Relaxed structures from a DFT study of one N2 molecule in amorphous SiO2 of ordinary density, built by bond switching

They can include metastable forms, forms that only their symmetry keeps from distorting, and reference structures, such as a clean host or a free molecule. Many lattices were held, and may come from another functional. Learned potentials proposed many of the starting structures, and made any amorphous part.

A cell of the film with one added N2 (2 N, 72 O and 36 Si atoms), relaxed in r2SCAN+rVV10:
110
Lattice="12.2998 -0.1893 0.2126 -0.1886 11.4573 0.0332 0.2144 0.0324 11.7593" pbc="T T T"
Si 1.795 5.142 0.377
O 5.402 11.359 0.367
O 2.46 6.602 0.575
O 6.714 9.05 0.638
O 8.164 -0.056 0.725
Si 9.778 -0.107 0.73
O 9.998 9.815 0.958
O 0.337 5.027 1.115
Si 6.119 7.594 1.068
Si 6.609 10.61 1.11
O 2.811 4.103 1.159
Si 10.559 8.327 1.158
O 4.617 7.787 1.623
Si 1.16 9.292 1.578
O 10.393 0.742 1.926
Si 3.164 7.176 1.926
O 11.997 8.422 1.894
O 9.579 7.513 2.138
O 1.233 10.82 2.133
O 7.026 6.985 2.259
O 2.218 8.393 2.418
O 6.247 10.665 2.682
O 11.312 3.004 2.781
Si 2.889 4.346 2.782
Si 12.268 4.288 2.818
O 3.276 5.926 2.979
Si 8.296 7.516 3.116
Si 10.957 1.489 3.215
O 1.375 4.065 3.305
Si 1.297 0.045 3.574
O 3.806 3.333 3.637
O 11.611 5.446 3.733
O 7.999 9.01 3.689
O 12.245 0.737 3.831
O 2.522 1.032 3.955
Si 6.855 10.094 4.065
O 9.784 1.492 4.299
O 8.554 6.547 4.366
O 1.062 10.248 4.619
Si 3.244 2.26 4.739
O 0.628 7.6 4.667
O 7.526 11.34 4.839
O 5.668 9.356 4.9
O 3.044 8.493 5.139
Si 8.53 1.208 5.242
Si 12.048 6.093 5.158
N 10.45 9.863 5.222
O 7.604 2.555 5.259
Si 1.45 8.838 5.294
O 4.509 1.693 5.597
O 2.215 3.015 5.742
O 0.615 5.21 5.798
Si 4.336 9.207 5.81
Si 9.101 6.303 5.864
O 10.702 6.523 5.949
O 8.819 4.749 6.217
O 3.787 10.676 6.173
N 10.38 9.763 6.328
Si 7.603 3.703 6.409
O 6.241 4.545 6.533
Si 1.14 3.895 6.564
Si 4.633 0.549 6.744
O 9.122 1.01 6.741
O 0.98 8.999 6.833
O 8.351 7.328 6.876
O 6.167 0.211 7.209
O 12.161 2.759 7.165
O 4.696 8.426 7.185
O 4.295 5.853 7.469
O 7.728 2.946 7.842
Si 5.363 4.728 7.88
O 7.687 9.675 7.945
O 3.742 0.956 8.03
O 1.818 4.355 7.969
Si 4.008 7.292 8.128
Si 8.747 1.734 8.151
O 4.659 3.344 8.232
O 2.424 7.387 8.253
Si 8.267 8.179 8.252
Si 1.265 8.488 8.329
Si 6.821 10.947 8.458
Si 11.626 2.242 8.607
O 11.951 0.67 8.803
O 10.043 2.42 8.802
O 9.7 8.072 8.974
O 8.039 0.594 9.051
Si 4.039 2.151 9.088
O 6.148 5.219 9.227
O 12.274 7.583 9.205
O 1.802 9.747 9.181
O 7.267 7.55 9.322
Si 1.608 3.798 9.472
O 4.678 7.36 9.606
O 5.764 10.569 9.629
O 2.657 2.6 9.776
O 12.386 3.064 9.788
Si 10.982 8.257 9.911
O 11.259 9.831 9.943
Si 6.107 6.669 9.964
Si 11.837 -0.112 10.212
O 5.116 1.602 10.164
Si 5.132 0.051 10.649
O 1.867 4.941 10.565
Si 1.953 10.444 10.622
O 0.977 0.111 10.751
O 3.411 11.063 10.774
O 10.65 0.507 11.126
O 10.826 7.689 11.43
O 6.313 6.615 11.562
O 1.762 9.334 11.773

A cell of the film with one added N2 (2 N, 72 O and 36 Si atoms), relaxed in r2SCAN+rVV10:
110
Lattice="12.2998 -0.1893 0.2126 -0.1886 11.4573 0.0332 0.2144 0.0324 11.7593" pbc="T T T"
Si 1.77 5.14 0.397
O 5.401 11.348 0.39
O 2.446 6.595 0.593
O 8.161 -0.068 0.73
Si 9.774 -0.105 0.75
O 6.714 9.037 0.656
O 10.01 9.824 1
O 0.312 5.033 1.139
Si 6.111 7.588 1.094
Si 6.611 10.598 1.127
O 2.781 4.093 1.174
Si 10.536 8.32 1.177
O 4.603 7.786 1.629
Si 1.14 9.27 1.606
O 10.369 0.762 1.941
Si 3.155 7.166 1.943
O 11.982 8.381 1.9
O 9.551 7.513 2.159
O 1.196 10.791 2.178
O 7.001 6.991 2.304
O 2.203 8.374 2.444
O 6.256 10.647 2.7
O 11.297 3.008 2.812
Si 2.872 4.337 2.796
Si 12.248 4.296 2.845
O 3.282 5.912 2.99
Si 10.933 1.495 3.237
Si 8.28 7.512 3.153
O 1.358 4.08 3.33
Si 1.256 0.027 3.614
O 3.78 3.308 3.642
O 8.002 9.003 3.745
O 11.586 5.448 3.762
O 12.21 0.726 3.853
O 2.488 1.011 3.992
Si 6.845 10.085 4.095
O 9.758 1.491 4.317
O 8.542 6.529 4.392
O 0.614 7.591 4.696
O 0.996 10.241 4.671
Si 3.22 2.245 4.756
O 5.642 9.358 4.915
O 7.505 11.336 4.868
Si 12.027 6.09 5.189
O 3.013 8.507 5.167
Si 8.515 1.198 5.27
O 7.59 2.544 5.296
Si 1.415 8.834 5.336
O 4.489 1.69 5.615
O 2.199 3.014 5.757
O 0.589 5.202 5.827
Si 4.313 9.212 5.832
Si 9.086 6.294 5.894
O 10.684 6.528 5.981
O 8.816 4.738 6.247
O 3.768 10.679 6.208
Si 7.6 3.694 6.442
Si 1.124 3.887 6.585
O 6.238 4.537 6.563
Si 4.618 0.554 6.77
O 9.116 0.993 6.765
O 8.324 7.313 6.903
O 0.959 8.971 6.88
O 6.152 0.216 7.233
O 12.152 2.744 7.187
O 4.685 8.427 7.202
O 4.298 5.855 7.506
O 7.731 2.937 7.875
Si 5.37 4.732 7.913
O 7.664 9.667 7.949
O 1.807 4.346 7.989
O 3.732 0.971 8.056
Si 8.743 1.716 8.175
Si 4.016 7.297 8.161
O 4.665 3.354 8.282
O 2.433 7.386 8.311
Si 8.267 8.184 8.268
Si 1.262 8.476 8.377
Si 6.806 10.941 8.474
Si 11.624 2.224 8.629
O 11.961 0.656 8.83
O 10.041 2.393 8.829
O 9.729 8.131 8.933
O 8.03 0.578 9.073
Si 4.035 2.156 9.122
O 6.175 5.233 9.245
O 1.794 9.747 9.215
O 12.278 7.566 9.262
O 7.314 7.56 9.386
Si 1.596 3.796 9.495
O 4.713 7.376 9.626
O 5.752 10.563 9.647
O 2.653 2.608 9.81
O 12.377 3.054 9.809
Si 10.976 8.258 9.931
Si 6.136 6.676 9.993
O 11.285 9.823 9.998
Si 11.848 -0.113 10.246
O 5.11 1.596 10.196
O 1.837 4.945 10.585
N 9.331 5.043 10.596
Si 5.128 0.043 10.674
Si 1.949 10.442 10.656
O 0.986 0.123 10.787
O 3.409 11.054 10.807
O 10.652 0.506 11.147
O 10.766 7.689 11.443
N 9.299 4.359 11.473
O 6.322 6.6 11.594
O 1.752 9.332 11.805

A cell of the film with one added N2 (2 N, 72 O and 36 Si atoms), relaxed in r2SCAN+rVV10:
110
Lattice="12.2998 -0.1893 0.2126 -0.1886 11.4573 0.0332 0.2144 0.0324 11.7593" pbc="T T T"
Si 1.781 5.137 0.367
O 5.413 11.365 0.365
N 7.327 3.14 0.512
O 2.456 6.592 0.565
O 6.71 9.042 0.627
O 8.172 -0.078 0.699
Si 9.784 -0.104 0.731
O 10.034 9.829 0.983
O 2.79 4.088 1.145
O 0.324 5.029 1.109
Si 6.12 7.588 1.066
Si 10.549 8.32 1.149
Si 6.616 10.602 1.1
O 4.613 7.779 1.604
Si 1.153 9.268 1.573
O 10.355 0.769 1.929
Si 3.164 7.161 1.915
O 11.999 8.373 1.865
O 9.566 7.518 2.135
O 1.207 10.789 2.149
O 7.015 6.998 2.274
O 2.216 8.373 2.413
O 6.265 10.657 2.673
O 11.304 3.01 2.785
Si 2.881 4.332 2.767
Si 12.259 4.295 2.815
O 3.288 5.908 2.963
Si 8.292 7.52 3.124
Si 10.941 1.498 3.219
O 1.367 4.073 3.3
Si 1.267 0.025 3.585
O 3.788 3.303 3.613
O 11.6 5.451 3.731
O 8.014 9.014 3.711
O 12.221 0.724 3.82
O 2.499 1.006 3.967
Si 6.858 10.096 4.066
O 9.779 1.5 4.313
O 8.55 6.54 4.366
O 1.003 10.238 4.642
Si 3.23 2.242 4.729
O 0.631 7.589 4.67
O 7.519 11.346 4.84
O 5.656 9.365 4.885
O 3.028 8.511 5.136
Si 12.039 6.09 5.159
Si 8.525 1.207 5.252
O 7.601 2.556 5.265
Si 1.429 8.835 5.308
O 4.5 1.689 5.588
O 2.209 3.011 5.73
O 0.597 5.199 5.796
Si 4.328 9.216 5.802
Si 9.097 6.305 5.865
O 10.697 6.531 5.949
O 8.821 4.751 6.221
O 3.78 10.68 6.183
Si 7.605 3.706 6.411
O 6.243 4.551 6.529
Si 1.134 3.886 6.556
Si 4.631 0.554 6.744
O 9.111 1.003 6.752
O 8.34 7.33 6.872
O 0.976 8.972 6.853
O 6.165 0.216 7.206
O 12.161 2.743 7.159
O 4.704 8.429 7.169
O 4.303 5.861 7.487
O 7.727 2.952 7.846
Si 5.378 4.738 7.884
O 7.681 9.675 7.942
O 3.747 0.972 8.031
O 1.817 4.349 7.958
Si 4.035 7.307 8.137
Si 8.741 1.737 8.16
O 4.674 3.358 8.249
Si 8.288 8.191 8.244
O 2.455 7.406 8.299
Si 1.281 8.492 8.354
Si 6.818 10.95 8.455
Si 11.627 2.232 8.603
O 11.957 0.662 8.808
O 10.046 2.413 8.801
O 9.754 8.13 8.9
O 8.031 0.595 9.058
Si 4.046 2.161 9.092
O 6.183 5.234 9.217
O 12.301 7.584 9.247
O 1.805 9.773 9.182
O 7.349 7.546 9.363
Si 1.606 3.798 9.464
O 4.742 7.392 9.596
O 5.759 10.571 9.624
O 2.663 2.61 9.778
O 12.388 3.056 9.78
Si 10.992 8.268 9.908
Si 6.156 6.678 9.965
O 11.289 9.835 9.984
Si 11.854 -0.101 10.227
O 5.121 1.608 10.169
Si 5.137 0.055 10.649
O 1.85 4.946 10.554
Si 1.959 10.458 10.63
O 0.994 0.135 10.765
O 3.418 11.07 10.787
O 10.662 0.518 11.134
N 7.879 3.068 11.217
O 10.767 7.691 11.415
O 6.336 6.6 11.566
O 1.764 9.338 11.771

A cell of the film with one added N2 (2 N, 72 O and 36 Si atoms), relaxed in r2SCAN+rVV10:
110
Lattice="12.2998 -0.1893 0.2126 -0.1886 11.4573 0.0332 0.2144 0.0324 11.7593" pbc="T T T"
Si 1.824 5.107 0.394
O 5.456 11.311 0.385
O 2.503 6.561 0.588
O 6.774 9.001 0.649
O 8.218 -0.104 0.717
Si 9.831 -0.136 0.74
O 10.072 9.795 0.997
O 0.367 5.005 1.138
Si 6.172 7.552 1.088
Si 6.669 10.562 1.118
O 2.833 4.058 1.171
Si 10.597 8.29 1.171
O 4.663 7.751 1.623
Si 1.202 9.239 1.599
O 10.421 0.737 1.93
Si 3.215 7.132 1.936
O 12.044 8.351 1.893
O 9.613 7.483 2.154
O 1.261 10.76 2.172
O 7.063 6.957 2.298
O 2.265 8.342 2.437
Si 0.004 4.454 2.631
O 6.318 10.613 2.692
O 11.357 2.975 2.811
Si 2.929 4.305 2.792
O 3.341 5.879 2.984
Si 8.341 7.479 3.147
Si 10.989 1.461 3.229
O 1.415 4.052 3.329
Si 1.314 -0.006 3.608
O 3.837 3.275 3.637
O 8.061 8.969 3.74
O 12.264 0.687 3.843
O 11.64 5.415 3.762
O 2.542 0.981 3.99
Si 6.904 10.051 4.088
O 9.815 1.455 4.31
O 8.604 6.497 4.388
O 0.671 7.559 4.689
O 1.055 10.207 4.665
Si 3.278 2.214 4.753
O 5.698 9.324 4.905
O 7.561 11.302 4.863
Si 12.084 6.059 5.187
O 3.072 8.473 5.163
Si 8.572 1.164 5.263
O 7.648 2.511 5.287
Si 1.474 8.801 5.33
O 4.548 1.656 5.61
O 2.261 2.986 5.755
O 0.649 5.173 5.825
Si 4.372 9.179 5.826
Si 9.145 6.261 5.889
O 10.743 6.496 5.981
O 8.875 4.704 6.239
O 3.826 10.645 6.204
Si 7.658 3.661 6.434
Si 1.184 3.858 6.582
O 6.297 4.505 6.555
Si 4.678 0.519 6.765
O 9.173 0.959 6.758
O 8.379 7.276 6.9
O 1.017 8.936 6.875
O 6.212 0.18 7.226
O 12.212 2.712 7.18
O 4.748 8.394 7.195
O 4.358 5.823 7.501
O 7.787 2.903 7.867
Si 5.43 4.699 7.906
O 7.725 9.632 7.95
O 1.864 4.315 7.987
O 3.793 0.938 8.052
Si 8.8 1.683 8.167
Si 4.08 7.265 8.156
O 4.724 3.321 8.274
O 2.498 7.359 8.309
Si 8.329 8.147 8.265
Si 1.324 8.445 8.372
Si 6.866 10.906 8.47
Si 11.682 2.191 8.62
O 12.017 0.621 8.819
O 10.099 2.361 8.819
O 9.794 8.09 8.924
O 0.043 7.724 9.049
O 8.088 0.546 9.067
Si 4.096 2.124 9.117
O 6.237 5.198 9.237
O 1.853 9.72 9.206
O 7.382 7.522 9.387
Si 1.653 3.761 9.491
O 0.135 3.205 9.59
O 4.779 7.344 9.62
O 5.81 10.53 9.642
O 2.714 2.576 9.805
Si 11.037 8.225 9.925
Si 6.199 6.64 9.988
O 11.341 9.792 9.989
Si 11.904 -0.146 10.237
O 5.172 1.565 10.19
O 1.887 4.91 10.583
N 9.425 4.965 10.587
Si 2.007 10.414 10.649
Si 5.186 0.012 10.668
O 1.041 0.091 10.78
O 3.466 11.028 10.798
O 10.708 0.473 11.137
O 10.825 7.658 11.438
N 9.501 4.291 11.469
O 6.382 6.562 11.589
O 1.813 9.302 11.797

A cell of the film with one added N2 (2 N, 72 O and 36 Si atoms), relaxed in r2SCAN+rVV10:
110
Lattice="12.2998 -0.1893 0.2126 -0.1886 11.4573 0.0332 0.2144 0.0324 11.7593" pbc="T T T"
O 1.493 9.391 0.086
O 5.43 11.365 0.315
Si 1.719 5.228 0.367
O 2.346 6.702 0.584
O 6.72 9.056 0.624
Si 9.809 -0.086 0.701
O 8.193 -0.062 0.752
N 2.723 1.444 0.939
N 1.666 1.786 0.966
Si 6.071 7.621 1.048
O 10.071 9.855 0.993
O 2.791 4.247 1.141
O 0.264 5.059 1.101
Si 10.498 8.318 1.143
Si 6.617 10.618 1.091
O 4.556 7.851 1.556
Si 1.061 9.282 1.63
O 10.481 0.832 1.813
Si 3.114 7.242 1.919
O 11.952 8.293 1.856
O 9.477 7.551 2.116
O 6.93 7.008 2.273
O 1.004 10.77 2.268
O 2.179 8.446 2.459
O 6.208 10.665 2.654
O 11.256 3.065 2.839
Si 12.214 4.346 2.818
Si 2.855 4.429 2.768
O 3.267 6 2.98
Si 8.213 7.532 3.116
Si 10.89 1.534 3.185
O 1.338 4.156 3.287
O 3.736 3.35 3.586
Si 1.151 0.067 3.677
O 11.553 5.507 3.725
O 7.929 9.015 3.724
O 12.115 0.782 3.921
O 2.402 1.059 3.982
O 9.608 1.464 4.133
Si 6.766 10.095 4.06
O 8.492 6.544 4.347
Si 3.171 2.296 4.711
O 0.53 7.671 4.657
O 0.929 10.324 4.783
O 5.554 9.362 4.865
O 7.407 11.34 4.856
Si 8.439 1.211 5.184
O 7.522 2.562 5.221
Si 11.978 6.147 5.155
O 2.926 8.541 5.178
Si 1.334 8.877 5.361
O 4.443 1.725 5.558
O 2.183 3.097 5.717
O 0.56 5.275 5.796
Si 9.037 6.302 5.845
Si 4.243 9.239 5.81
O 10.63 6.561 5.949
O 8.796 4.735 6.17
O 3.724 10.717 6.175
Si 7.567 3.707 6.37
Si 1.1 3.956 6.549
O 6.221 4.57 6.502
Si 4.577 0.596 6.72
O 9.112 1.05 6.656
O 8.256 7.295 6.868
O 0.862 8.94 6.903
O 12.137 2.796 7.136
O 6.112 0.258 7.181
O 4.614 8.456 7.181
O 4.287 5.869 7.444
O 7.704 2.95 7.801
Si 5.367 4.76 7.861
O 7.641 9.689 7.852
O 3.689 1.021 8.005
O 1.776 4.401 7.96
Si 8.737 1.743 8.085
Si 3.963 7.293 8.115
O 4.681 3.375 8.242
O 2.374 7.314 8.243
Si 8.216 8.202 8.21
Si 1.206 8.4 8.374
Si 6.792 10.965 8.394
Si 11.608 2.249 8.568
O 11.919 0.669 8.733
O 10.024 2.428 8.753
O 9.678 8.123 8.88
O 8.038 0.59 8.974
Si 4.021 2.191 9.078
O 6.172 5.277 9.185
O 1.793 9.632 9.227
O 12.221 7.497 9.265
O 7.245 7.632 9.343
Si 1.572 3.842 9.464
O 4.646 7.373 9.587
O 5.762 10.577 9.58
O 2.658 2.679 9.777
O 12.37 3.05 9.763
Si 6.09 6.713 9.946
Si 10.923 8.246 9.883
O 11.285 9.804 9.892
Si 11.83 -0.126 10.137
O 5.077 1.597 10.149
Si 5.125 0.04 10.612
O 0.987 0.122 10.641
O 1.79 4.996 10.558
Si 1.94 10.422 10.614
O 3.42 11 10.723
O 10.631 0.47 11.05
O 10.676 7.711 11.4
O 6.28 6.636 11.546

A cell of the film with one added N2 (2 N, 72 O and 36 Si atoms), relaxed in r2SCAN+rVV10:
110
Lattice="11.4736 -0.0579 0.1384 -0.0578 11.8644 0.1829 0.1383 0.1832 11.6445" pbc="T T T"
N 1.455 5.35 0.309
O 4.289 7.293 0.309
O 5.997 10.322 0.281
O 9.346 9.676 0.513
Si 4.941 3.147 0.719
O 6.52 2.85 0.77
O 9.518 4.342 0.753
Si 0.621 1.043 0.891
O 11.325 2.393 0.921
O 11.011 11.619 0.977
O 8.81 1.807 1.075
N 1.683 4.839 1.27
O 4.778 4.622 1.377
Si 9.919 2.941 1.474
O 4.121 2.044 1.59
O 2.147 8.295 1.589
Si 3.701 7.868 1.685
Si 10.226 10.385 1.658
Si 5.706 10.216 1.862
O 4.504 9.19 2.125
O 11.264 9.286 2.219
O 1.271 0.833 2.335
O 5.361 11.69 2.385
Si 1.196 8.937 2.736
O 6.96 9.65 2.694
Si 4.622 1.078 2.799
Si 4.861 5.408 2.803
O 3.857 6.668 2.767
O 9.252 10.879 2.869
O 10.131 3.208 3.038
O 6.347 6.002 3.186
O 1.908 10.256 3.349
O 3.407 0.55 3.722
O 5.643 1.938 3.699
O 8.91 5.424 3.719
Si 8.163 9.983 3.69
Si 1.86 11.832 3.712
O 1.009 7.801 3.862
O 4.469 4.34 3.973
Si 10.107 4.4 4.114
O 8.894 8.595 4.14
O 11.465 5.285 4.193
Si 7.413 5.483 4.3
Si 5.51 3.261 4.61
O 6.961 3.968 4.671
O 1.043 0.177 4.866
Si 0.407 6.69 4.852
O 7.64 10.656 5.091
O 10.825 9.923 5.283
O 9.853 3.653 5.516
Si 9.809 8.662 5.487
O 9.996 0.543 5.66
O 7.469 6.303 5.713
O 10.565 7.269 5.721
O 1.444 6.339 6.021
Si 11.19 11.358 5.959
O 5.051 2.797 6.081
O 7.437 1.76 6.358
Si 8.847 1.019 6.729
O 8.85 9.014 6.749
Si 7.763 10.211 6.676
O 5.336 0.286 6.826
Si 5.927 1.775 6.979
Si 9.798 3.645 7.12
Si 7.481 5.775 7.253
O 3.661 6.332 7.329
O 6.354 9.78 7.329
O 0.117 11.083 7.343
Si 2.078 6.653 7.46
O 8.607 4.65 7.557
O 6.025 5.155 7.564
O 8.307 11.475 7.554
O 9.552 2.13 7.672
O 11.245 4.082 7.662
O 3.794 10.186 7.734
O 1.973 8.223 7.838
Si 5.253 10.829 7.927
Si 4.604 5.429 8.263
O 7.73 6.994 8.268
O 5.749 2.215 8.544
O 3.861 4.029 8.493
O 1.386 5.788 8.652
Si 2.833 9.303 8.683
Si 0.41 11.109 8.924
Si 0.389 4.548 8.96
O 0.659 0.802 9.118
O 3.207 1.644 9.198
Si 4.396 2.739 9.292
O 1.748 10.294 9.353
O 5.604 11.223 9.468
O 1.175 3.314 9.656
O 4.785 6.135 9.707
O 3.847 8.607 9.737
Si 1.713 1.792 9.823
O 10.65 10.39 9.841
Si 7.859 7.277 9.851
O 10.587 4.928 10.001
O 9.11 8.257 10.11
O 8.053 10.619 10.11
Si 4.887 7.574 10.425
O 6.468 7.969 10.354
O 8.468 3.267 10.472
O 8.174 5.889 10.631
Si 9.35 9.787 10.551
Si 6.713 11.305 10.648
O 4.625 3.197 10.823
Si 9.224 4.68 10.834
O 7.167 0.954 10.903
O 1.865 1.319 11.368
Si 7.805 2.263 11.586

A cell of the film with one added N2 (2 N, 72 O and 36 Si atoms), relaxed in r2SCAN+rVV10:
110
Lattice="11.4736 -0.0579 0.1384 -0.0578 11.8644 0.1829 0.1383 0.1832 11.6445" pbc="T T T"
O 4.291 7.285 0.3
O 5.999 10.327 0.276
O 9.349 9.672 0.504
Si 4.95 3.144 0.727
O 6.53 2.848 0.8
O 9.512 4.345 0.779
Si 0.619 1.044 0.885
O 11.343 2.408 0.934
O 10.995 11.63 0.98
O 8.826 1.804 1.075
O 4.773 4.62 1.379
Si 9.929 2.941 1.485
O 4.122 2.042 1.591
O 2.137 8.265 1.579
Si 3.696 7.857 1.673
Si 10.222 10.384 1.653
Si 5.697 10.211 1.854
O 4.488 9.19 2.102
O 11.266 9.29 2.213
O 1.283 0.818 2.321
O 5.359 11.685 2.382
Si 1.195 8.924 2.725
O 6.945 9.636 2.69
Si 4.622 1.072 2.799
Si 4.871 5.41 2.801
O 3.865 6.668 2.765
O 9.24 10.866 2.863
O 10.132 3.195 3.054
O 6.36 6.003 3.179
O 1.928 10.238 3.324
O 3.408 0.54 3.722
O 5.644 1.929 3.702
O 8.924 5.426 3.714
Si 8.151 9.97 3.682
Si 1.867 11.81 3.694
O 1.005 7.804 3.867
O 4.488 4.343 3.976
Si 10.116 4.399 4.116
O 8.879 8.58 4.131
O 11.474 5.284 4.183
Si 7.426 5.481 4.291
Si 5.529 3.26 4.604
O 6.982 3.96 4.651
O 1.042 0.136 4.844
Si 0.402 6.688 4.85
O 7.633 10.647 5.085
N 1.906 3.089 5.323
O 10.807 9.905 5.275
O 9.866 3.665 5.526
Si 9.791 8.645 5.479
O 10.008 0.538 5.654
O 7.478 6.295 5.708
O 10.552 7.254 5.713
Si 11.189 11.336 5.948
O 1.427 6.336 6.032
O 5.076 2.807 6.08
N 1.972 2.635 6.336
O 7.451 1.755 6.353
Si 8.86 1.011 6.723
O 8.834 8.998 6.742
Si 7.758 10.205 6.669
O 5.341 0.294 6.823
Si 5.943 1.779 6.977
Si 9.789 3.644 7.129
Si 7.476 5.769 7.248
O 3.648 6.318 7.323
O 6.349 9.785 7.33
O 0.123 11.063 7.33
O 6.014 5.158 7.543
Si 2.071 6.653 7.466
O 8.318 11.465 7.543
O 8.584 4.63 7.563
O 9.565 2.122 7.668
O 11.219 4.108 7.688
O 3.791 10.199 7.734
O 1.979 8.225 7.838
Si 5.253 10.839 7.927
Si 4.602 5.427 8.257
O 7.728 6.982 8.268
O 5.767 2.219 8.541
O 3.87 4.024 8.502
O 1.385 5.794 8.668
Si 2.837 9.308 8.682
Si 0.417 11.112 8.911
Si 0.387 4.552 8.979
O 0.677 0.808 9.082
O 3.229 1.639 9.215
Si 4.415 2.736 9.297
O 1.747 10.291 9.354
O 5.607 11.237 9.466
O 1.184 3.315 9.652
O 4.796 6.142 9.693
O 3.856 8.613 9.732
Si 1.723 1.791 9.809
Si 7.866 7.284 9.847
O 10.652 10.413 9.837
O 10.604 4.934 10.042
O 9.112 8.275 10.083
O 8.057 10.638 10.108
Si 4.895 7.578 10.418
O 6.475 7.976 10.352
O 8.466 3.283 10.487
Si 9.353 9.801 10.54
O 8.191 5.908 10.646
Si 6.715 11.318 10.648
O 4.659 3.196 10.825
O 7.166 0.967 10.909
Si 9.229 4.691 10.858
O 1.852 1.305 11.352
Si 7.811 2.27 11.599

A cell of the film with one added N2 (2 N, 72 O and 36 Si atoms), relaxed in r2SCAN+rVV10:
110
Lattice="11.4736 -0.0579 0.1384 -0.0578 11.8644 0.1829 0.1383 0.1832 11.6445" pbc="T T T"
O 4.289 7.287 0.315
O 5.99 10.325 0.285
O 9.375 9.66 0.516
Si 4.944 3.137 0.723
O 9.518 4.338 0.732
O 6.528 2.86 0.794
Si 0.63 1.046 0.888
O 11.351 2.408 0.935
O 8.827 1.806 1.048
O 11.003 11.638 0.966
O 4.75 4.609 1.377
Si 9.928 2.945 1.459
O 4.129 2.026 1.588
O 2.167 8.314 1.613
Si 3.711 7.86 1.697
Si 10.24 10.396 1.658
Si 5.717 10.208 1.869
O 4.531 9.168 2.143
O 11.296 9.322 2.23
O 1.286 0.809 2.326
O 5.362 11.674 2.405
O 6.982 9.647 2.684
Si 4.63 1.072 2.807
Si 4.851 5.394 2.802
O 3.846 6.653 2.773
Si 1.215 8.95 2.76
O 9.263 10.885 2.868
O 10.116 3.213 3.026
O 6.339 5.989 3.178
O 1.937 10.253 3.391
O 3.412 0.565 3.738
O 5.657 1.935 3.697
O 8.903 5.429 3.716
Si 8.178 9.982 3.687
Si 1.87 11.835 3.723
O 1.007 7.8 3.867
O 4.465 4.326 3.975
Si 10.099 4.402 4.103
O 8.91 8.595 4.136
O 11.461 5.282 4.188
Si 7.406 5.483 4.297
Si 5.512 3.254 4.612
O 6.958 3.969 4.68
O 1.038 0.193 4.865
Si 0.407 6.684 4.851
O 7.646 10.65 5.089
O 10.835 9.923 5.279
O 9.843 3.648 5.502
Si 9.82 8.661 5.485
O 9.991 0.541 5.653
O 7.459 6.309 5.707
O 10.569 7.264 5.724
O 1.446 6.328 6.018
Si 11.189 11.362 5.954
O 5.046 2.783 6.079
O 7.43 1.746 6.346
Si 8.843 1.014 6.722
O 8.86 9.011 6.746
Si 7.77 10.205 6.673
O 5.333 0.271 6.825
Si 5.923 1.76 6.973
Si 9.793 3.642 7.105
Si 7.479 5.778 7.246
O 3.66 6.324 7.333
O 6.364 9.77 7.328
O 0.112 11.086 7.337
O 8.614 4.66 7.546
Si 2.077 6.645 7.458
O 11.25 4.063 7.637
O 6.027 5.15 7.563
O 8.31 11.47 7.554
O 9.54 2.132 7.663
O 3.805 10.158 7.732
O 1.969 8.214 7.837
Si 5.258 10.813 7.926
Si 4.608 5.424 8.267
O 7.721 7 8.26
O 5.754 2.202 8.537
O 3.87 4.023 8.501
O 1.381 5.773 8.644
Si 2.829 9.294 8.684
Si 0.385 4.527 8.938
Si 0.413 11.114 8.916
O 0.659 0.807 9.108
O 3.213 1.638 9.195
Si 4.406 2.728 9.291
O 1.758 10.309 9.335
O 5.61 11.212 9.466
O 1.18 3.31 9.649
O 4.79 6.133 9.709
O 3.834 8.599 9.748
Si 1.719 1.788 9.817
Si 7.854 7.289 9.841
O 10.658 10.395 9.84
O 10.576 4.901 9.97
O 9.095 8.281 10.091
O 8.067 10.656 10.137
Si 4.883 7.572 10.429
O 6.462 7.975 10.352
O 8.437 3.278 10.46
O 8.185 5.905 10.622
Si 9.356 9.801 10.554
Si 6.707 11.315 10.656
O 4.647 3.178 10.823
Si 9.216 4.679 10.818
O 7.134 0.97 10.913
N 0.686 7.704 10.874
O 1.87 1.313 11.361
Si 7.797 2.273 11.586
N 0.118 7.161 11.661
